Relaxed surfaces of HfSi2 (Fddd)

Miller indices refer to the conventional cell with roughly a = 8.6 Å, b = 5.0 Å, c = 8.9 Å. A slab's termination, or an adsorbate's site, needn't be the most stable one. Unless it was free, the lattice is the bulk crystal's, which may come from another functional.

A (111) slab (8 Hf and 16 Si atoms), relaxed in r2SCAN:
24
Lattice="4.9843 0 0 -1.2705 4.9336 0 0 0 30.3697" pbc="T T F"
Si 3.791 2.369 7.99
Si 2.449 0.48 8.537
Hf 1.238 2.852 8.883
Hf 3.709 4.913 9.684
Si 3.66 2.292 10.366
Si 1.131 4.27 11.13
Si 1.349 1.657 11.371
Si 3.845 3.707 12.392
Hf 3.739 1.024 12.75
Hf 1.282 3.02 13.705
Si 1.205 0.375 14.118
Si 3.689 2.37 15.062
Si 2.615 4.704 15.308
Si 1.385 1.765 16.251
Hf 0.037 4.054 16.665
Hf 3.835 1.117 17.619
Si 2.458 3.367 17.977
Si 1.241 0.484 18.999
Si 0.188 2.804 19.239
Si 2.644 4.782 20.004
Hf 2.595 2.161 20.686
Hf 0.082 4.222 21.487
Si 0.141 1.661 21.833
Si 2.513 4.705 22.38

A (001) slab (8 Hf and 16 Si atoms), relaxed in r2SCAN:
24
Lattice="4.9843 0 0 -2.4433 4.3444 0 0 0 30.504" pbc="T T F"
Hf 2.492 0 7.54
Si -0.198 1.387 7.547
Si 2.739 2.958 7.547
Si 3.816 0.676 9.738
Hf 1.271 2.172 9.652
Si -1.275 3.669 9.738
Si 1.355 0.691 11.938
Hf -1.222 2.172 11.942
Si 1.186 3.653 11.938
Hf 0 0 14.14
Si 2.414 1.497 14.145
Si 0.127 2.847 14.145
Hf 2.492 0 16.364
Si -0.078 1.497 16.359
Si 2.619 2.847 16.359
Si 3.847 0.691 18.566
Hf 1.271 2.172 18.562
Si -1.306 3.653 18.566
Si 1.324 0.676 20.766
Si 1.217 3.669 20.766
Hf -1.222 2.172 20.852
Hf 0 0 22.964
Si 2.294 1.387 22.957
Si 0.247 2.958 22.957

A (311) slab (10 Hf and 20 Si atoms), relaxed in r2SCAN:
30
Lattice="5.0946 0 0 -1.3656 7.8485 0 0 0 25.3654" pbc="T T F"
Si 3.706 6.23 7.613
Si 1.208 1.151 7.687
Hf 2.497 3.691 7.655
Si 3.745 1.394 8.148
Hf 1.175 6.679 8.232
Si -0.059 4.218 8.282
Si 1.26 2.493 9.829
Hf 5.073 0.001 9.976
Si 2.521 5.299 10.073
Si -0.049 5.549 10.462
Hf 3.794 3.001 10.564
Si 2.531 0.443 10.674
Si 2.48 6.76 12.314
Hf 1.244 4.185 12.367
Si -0.016 1.622 12.464
Si 2.563 1.916 12.902
Hf -0.063 7.201 12.999
Si 3.796 4.626 13.051
Si 0.016 3.094 14.692
Hf 3.848 0.537 14.801
Si 1.231 5.837 14.904
Si 3.756 6.087 15.293
Hf 2.569 3.536 15.389
Si 1.287 1.044 15.537
Hf 0.007 4.707 17.133
Si 1.241 7.168 17.083
Si 3.897 2.144 17.217
Si 1.34 2.386 17.678
Hf -1.316 7.696 17.711
Si 2.57 5.156 17.753

A (100) slab (8 Hf and 16 Si atoms), relaxed in r2SCAN:
24
Lattice="5.0329 0 0 -2.5165 4.4297 0 0 0 31.6959" pbc="T T F"
Si -0.329 1.554 7.721
Hf -0.052 4.409 8.37
Si 1.308 2.279 9.295
Si 2.461 4.379 9.561
Hf 3.766 2.209 10.412
Si 0.007 4.417 11.313
Si 1.266 2.197 11.81
Hf 2.514 4.425 12.588
Si -1.252 2.211 13.439
Si -0.005 4.421 13.95
Hf 1.262 2.21 14.776
Si 2.515 4.427 15.591
Si -1.254 2.211 16.077
Hf 0 4.428 16.892
Si 1.266 2.218 17.718
Si 2.514 4.428 18.23
Hf -1.252 2.214 19.08
Si 2.512 0.012 19.858
Si 1.255 2.222 20.355
Hf 0.012 0 21.256
Si -1.199 2.26 22.107
Si -0.046 4.359 22.373
Hf 1.314 2.23 23.298
Si 4.107 0.654 23.947
